Relaxed crystal structures

Cu3Ti3O8 (P4332), relaxed in r2SCAN:
{"group": "P4_332", "cell": {"a": 8.437}, "sites": [["Cu", "8c", 0.0011, 0.0011, 0.0011], ["Cu", "4b", 0.625, 0.625, 0.625], ["Ti", "12d", 0.125, 0.3717, 0.8783], ["O", "8c", 0.3886, 0.3886, 0.3886], ["O", "24e", 0.1057, 0.1269, 0.3913]]}

Cu5Nb4O12 (C2/m), relaxed in r2SCAN:
{"group": "C2/m", "cell": {"a": 9.676, "b": 8.61, "c": 6.796, "beta": 88.89}, "sites": [["Nb", "4g", 0, 0.2022, 0], ["Nb", "4i", 0.2464, 0, 0.2092], ["Cu", "4h", 0, 0.1584, 0.5], ["Cu", "4i", 0.217, 0, 0.7002], ["Cu", "2d", 0.5, 0, 0.5], ["O", "4i", 0.1323, 0, 0.9429], ["O", "4i", 0.3135, 0, 0.4698], ["O", "8j", 0.0892, 0.1641, 0.2572], ["O", "8j", 0.368, 0.1579, 0.1014]]}

Cu9Nb8O24 (C2/m), relaxed in r2SCAN:
{"group": "I2/m", "cell": {"a": 9.625, "b": 8.591, "c": 13.544, "beta": 89.59}, "sites": [["Nb", "8j", 0.5041, 0.202, 0.2462], ["Nb", "4i", 0.7468, 0, 0.3653], ["Nb", "4i", 0.7504, 0, 0.852], ["Cu", "4h", 0.5, 0.1532, 0], ["Cu", "4g", 0, 0.659, 0], ["Cu", "4i", 0.7152, 0, 0.0996], ["Cu", "4i", 0.717, 0, 0.602], ["Cu", "2a", 0, 0, 0], ["O", "4i", 0.6286, 0, 0.22], ["O", "4i", 0.6306, 0, 0.7224], ["O", "4i", 0.8125, 0, 0.9848], ["O", "4i", 0.813, 0, 0.4888], ["O", "8j", 0.5904, 0.1642, 0.3787], ["O", "8j", 0.5935, 0.1632, 0.8798], ["O", "8j", 0.8656, 0.1593, 0.3041], ["O", "8j", 0.8703, 0.1601, 0.8001]]}

Cu5Mo4O12 (C2/m), relaxed in r2SCAN:
{"group": "C2/m", "cell": {"a": 9.528, "b": 8.458, "c": 6.759, "beta": 88.94}, "sites": [["Mo", "4g", 0, 0.2018, 0], ["Mo", "4i", 0.2484, 0, 0.1986], ["Cu", "4h", 0, 0.1594, 0.5], ["Cu", "4i", 0.2134, 0, 0.6928], ["Cu", "2d", 0.5, 0, 0.5], ["O", "4i", 0.1315, 0, 0.9389], ["O", "4i", 0.3125, 0, 0.4644], ["O", "8j", 0.092, 0.1635, 0.2557], ["O", "8j", 0.3726, 0.1555, 0.1006]]}

Cu9Ta8O24 (C2/m), relaxed in r2SCAN:
{"group": "I2/m", "cell": {"a": 9.619, "b": 8.577, "c": 13.603, "beta": 89.13}, "sites": [["Ta", "8j", 0.5026, 0.2012, 0.2481], ["Ta", "4i", 0.7478, 0, 0.3625], ["Ta", "4i", 0.7476, 0, 0.8533], ["Cu", "4h", 0.5, 0.1539, 0], ["Cu", "4g", 0, 0.6587, 0], ["Cu", "4i", 0.7144, 0, 0.0989], ["Cu", "4i", 0.7167, 0, 0.6004], ["Cu", "2a", 0, 0, 0], ["O", "4i", 0.6288, 0, 0.2205], ["O", "4i", 0.6307, 0, 0.7219], ["O", "4i", 0.8126, 0, 0.984], ["O", "4i", 0.8115, 0, 0.4866], ["O", "8j", 0.5906, 0.1635, 0.3778], ["O", "8j", 0.5925, 0.1626, 0.8784], ["O", "8j", 0.8662, 0.1596, 0.3032], ["O", "8j", 0.8687, 0.1598, 0.8002]]}

Cu7Si6O18 (R3), relaxed in r2SCAN:
{"group": "R3", "cell": {"a": 14.536, "c": 7.77}, "sites": [["Cu", "3a", 0, 0, 0], ["Cu", "9b", 0.0087, 0.4095, 0.0359], ["Cu", "9b", 0.0758, 0.7304, 0.4821], ["Si", "9b", 0.0394, 0.8226, 0.1381], ["Si", "9b", 0.1589, 0.4489, 0.7245], ["O", "9b", 0.0201, 0.7215, 0.023], ["O", "9b", 0.0489, 0.3713, 0.8217], ["O", "9b", 0.0601, 0.5561, 0.9719], ["O", "9b", 0.0651, 0.1648, 0.0216], ["O", "9b", 0.1742, 0.3999, 0.548], ["O", "9b", 0.1883, 0.1136, 0.1868]]}

Cu15V9O32 (C2/m), relaxed in r2SCAN:
{"group": "C2/m", "cell": {"a": 11.305, "b": 11.353, "c": 9.455, "beta": 91.36}, "sites": [["V", "2a", 0, 0, 0], ["V", "4i", 0.1213, 0, 0.3602], ["V", "4i", 0.627, 0, 0.3794], ["V", "8j", 0.1244, 0.2515, 0.1264], ["Cu", "2b", 0, 0.5, 0], ["Cu", "4i", 0.2502, 0, -0.0014], ["Cu", "4h", 0, 0.2486, 0.5], ["Cu", "4f", 0.25, 0.25, 0.5], ["Cu", "8j", 0.3761, 0.1245, 0.2522], ["Cu", "8j", 0.8732, 0.1263, 0.2484], ["O", "4i", -0.0019, 0, 0.2319], ["O", "4i", 0.4996, 0, 0.2727], ["O", "4i", 0.2516, 0, 0.2692], ["O", "4i", 0.7535, 0, 0.2782], ["O", "8j", 0.121, 0.1243, 0.4656], ["O", "8j", 0.6262, 0.1281, 0.4817], ["O", "8j", 0.252, 0.249, 0.2322], ["O", "8j", -0.0013, 0.2517, 0.2263], ["O", "8j", 0.1223, 0.123, 0.0181], ["O", "8j", 0.6255, 0.1232, 0.0229]]}

Cu2AsO4 (I41/amd), relaxed in r2SCAN:
{"group": "I4_1/amd", "origin": 2, "cell": {"a": 5.621, "c": 10.053}, "sites": [["Cu", "8c", 0, 0, 0], ["As", "4b", 0, 0.25, 0.375], ["O", "16h", 0, 0.0012, 0.7213]]}
